Relaxed structures from a DFT study of the etch step (*Si)GeH3 + H(g) → *Si• + GeH4(g) (H• breaking the last Ge-Si back bond, from the Ge side) on Si(111), with one H on each top Si atom

They can include metastable forms, forms that only their symmetry keeps from distorting, and reference structures, such as a clean host or a free molecule. Many lattices were held, and may come from another functional. Learned potentials proposed many of the starting structures, and made any amorphous part.

A slab (1 Ge, 21 H and 54 Si atoms, net moment 1 μB), relaxed in r2SCAN+rVV10 with the first 27 atoms held:
76
Lattice="11.531 0 0 -5.7655 9.9861 0 0 0 27.5" pbc="T T F"
H 1.922 1.11 6
H 5.765 1.11 6
H 9.609 1.11 6
H 0 4.438 6
H 3.844 4.438 6
H 7.687 4.438 6
H -1.922 7.767 6
H 1.922 7.767 6
H 5.766 7.767 6
Si 1.922 1.11 7.496
Si 5.765 1.11 7.496
Si 9.609 1.11 7.496
Si 0 4.438 7.496
Si 3.844 4.438 7.496
Si 7.687 4.438 7.496
Si -1.922 7.767 7.496
Si 1.922 7.767 7.496
Si 5.766 7.767 7.496
Si 0 0 8.28
Si 3.844 0 8.28
Si 7.687 0 8.28
Si -1.922 3.329 8.28
Si 1.922 3.329 8.28
Si 5.766 3.329 8.28
Si -3.844 6.657 8.28
Si 0 6.657 8.28
Si 3.844 6.657 8.28
Si 0 0 10.627
Si 3.844 0 10.627
Si 7.688 0 10.628
Si -1.922 3.328 10.628
Si 1.922 3.328 10.629
Si 5.766 3.328 10.629
Si -3.843 6.657 10.627
Si 0 6.657 10.627
Si 3.844 6.657 10.628
Si 0.001 2.218 11.413
Si 3.845 2.218 11.414
Si 7.688 2.218 11.415
Si -1.921 5.547 11.411
Si 1.923 5.547 11.413
Si 5.768 5.548 11.412
Si -3.843 8.876 11.411
Si 0 8.876 11.41
Si 3.845 8.876 11.413
Si 0.001 2.218 13.764
Si 3.845 2.218 13.765
Si 7.689 2.218 13.766
Si -1.92 5.547 13.76
Si 1.924 5.546 13.764
Si 5.766 5.546 13.762
Si -3.842 8.874 13.76
Si 0 8.875 13.759
Si 3.845 8.875 13.765
Si 1.922 1.106 14.524
Si 5.768 1.106 14.525
Si 9.611 1.108 14.525
Si 0.001 4.437 14.525
Si 3.846 4.437 14.528
Si 7.691 4.438 14.524
Si -1.92 7.765 14.522
Si 1.922 7.767 14.523
Si 5.768 7.766 14.523
H 1.918 1.095 16.019
H 5.769 1.095 16.02
H 9.612 1.108 16.021
H -0.005 4.439 16.021
H 7.7 4.442 16.019
H -1.92 7.766 16.018
H 1.913 7.777 16.018
H 5.773 7.767 16.019
Ge 3.859 4.457 16.921
H 5.195 3.908 17.42
H 3.684 5.894 17.409
H 2.72 3.591 17.455
H 3.992 4.513 19.471

A slab (1 Ge, 21 H and 54 Si atoms, net moment 1 μB), relaxed in r2SCAN+rVV10 with the first 27 atoms held:
76
Lattice="11.531 0 0 -5.7655 9.9861 0 0 0 27.5" pbc="T T F"
H 1.922 1.11 6
H 5.765 1.11 6
H 9.609 1.11 6
H 0 4.438 6
H 3.844 4.438 6
H 7.687 4.438 6
H -1.922 7.767 6
H 1.922 7.767 6
H 5.766 7.767 6
Si 1.922 1.11 7.496
Si 5.765 1.11 7.496
Si 9.609 1.11 7.496
Si 0 4.438 7.496
Si 3.844 4.438 7.496
Si 7.687 4.438 7.496
Si -1.922 7.767 7.496
Si 1.922 7.767 7.496
Si 5.766 7.767 7.496
Si 0 0 8.28
Si 3.844 0 8.28
Si 7.687 0 8.28
Si -1.922 3.329 8.28
Si 1.922 3.329 8.28
Si 5.766 3.329 8.28
Si -3.844 6.657 8.28
Si 0 6.657 8.28
Si 3.844 6.657 8.28
Si 0.001 -0.001 10.627
Si 7.688 0 10.628
Si -1.922 3.328 10.628
Si 1.923 3.329 10.631
Si 5.765 3.329 10.632
Si -3.841 6.658 10.625
Si -0.003 6.658 10.625
Si 3.844 6.656 10.631
Si -1.921 9.983 10.625
Si 0.001 2.218 11.412
Si 3.845 2.213 11.413
Si 7.688 2.218 11.414
Si -1.922 5.547 11.41
Si 1.918 5.549 11.412
Si 5.77 5.549 11.414
Si -3.842 8.875 11.409
Si 0 8.876 11.409
Si 3.845 8.876 11.412
Si 0.002 2.218 13.763
Si 3.846 2.211 13.768
Si 7.689 2.218 13.765
Si -1.921 5.547 13.76
Si 1.917 5.551 13.767
Si 5.775 5.552 13.77
Si -3.841 8.875 13.759
Si 0.001 8.875 13.759
Si 3.845 8.876 13.763
Si 3.846 4.438 14.437
Si 1.922 1.107 14.524
Si 5.77 1.105 14.525
Si 9.612 1.108 14.525
Si -0.001 4.435 14.524
Si 7.693 4.435 14.527
Si -1.92 7.765 14.521
Si 1.923 7.77 14.525
Si 5.768 7.771 14.525
H 1.925 1.101 16.019
H 5.766 1.1 16.02
H 9.612 1.107 16.022
H -0.004 4.441 16.019
H 7.697 4.441 16.022
H -1.92 7.766 16.017
H 1.916 7.77 16.02
H 5.774 7.772 16.02
H 5.087 3.757 17.635
H 2.597 3.701 17.664
H 3.792 5.885 17.662
Ge 3.832 4.445 18.16
H 3.849 4.437 19.688

A slab (1 Ge, 21 H and 54 Si atoms, net moment 1 μB), relaxed in r2SCAN+rVV10 with the first 27 atoms held:
76
Lattice="11.531 0 0 -5.7655 9.9861 0 0 0 27.5" pbc="T T F"
H 1.922 1.11 6
H 5.765 1.11 6
H 9.609 1.11 6
H 0 4.438 6
H 3.844 4.438 6
H 7.687 4.438 6
H -1.922 7.767 6
H 1.922 7.767 6
H 5.766 7.767 6
Si 1.922 1.11 7.496
Si 5.765 1.11 7.496
Si 9.609 1.11 7.496
Si 0 4.438 7.496
Si 3.844 4.438 7.496
Si 7.687 4.438 7.496
Si -1.922 7.767 7.496
Si 1.922 7.767 7.496
Si 5.766 7.767 7.496
Si 0 0 8.28
Si 3.844 0 8.28
Si 7.687 0 8.28
Si -1.922 3.329 8.28
Si 1.922 3.329 8.28
Si 5.766 3.329 8.28
Si -3.844 6.657 8.28
Si 0 6.657 8.28
Si 3.844 6.657 8.28
Si 0 -0.001 10.627
Si 3.845 0 10.627
Si 7.688 0 10.628
Si -1.921 3.328 10.627
Si 1.923 3.328 10.629
Si 5.766 3.329 10.629
Si -3.843 6.657 10.626
Si 0.002 6.657 10.627
Si 3.845 6.657 10.629
Si 0.001 2.218 11.413
Si 3.845 2.218 11.414
Si 7.689 2.218 11.414
Si -1.92 5.548 11.408
Si 1.924 5.547 11.415
Si 5.768 5.548 11.414
Si -3.842 8.876 11.41
Si 0.001 8.876 11.41
Si 3.845 8.876 11.414
Si 0.001 2.218 13.764
Si 3.845 2.218 13.765
Si 7.689 2.218 13.765
Si -1.92 5.548 13.755
Si 1.925 5.545 13.767
Si 5.766 5.546 13.766
Si -3.841 8.874 13.758
Si 0.002 8.874 13.759
Si 3.845 8.875 13.765
Si 1.923 1.106 14.522
Si 5.769 1.105 14.524
Si 9.611 1.108 14.526
Si -0.001 4.437 14.521
Si 3.846 4.436 14.532
Si 7.694 4.438 14.521
Si -1.919 7.765 14.521
Si 1.923 7.766 14.526
Si 5.769 7.767 14.524
H 1.92 1.096 16.017
H 5.772 1.095 16.019
H 9.612 1.109 16.021
H -0.019 4.441 16.016
H 7.712 4.443 16.015
H -1.92 7.763 16.017
H 1.917 7.771 16.021
H 5.778 7.777 16.019
Ge 3.872 4.438 16.922
H 5.122 3.71 17.412
H 3.896 5.876 17.436
H 2.629 3.73 17.458
H 3.972 4.261 19.576
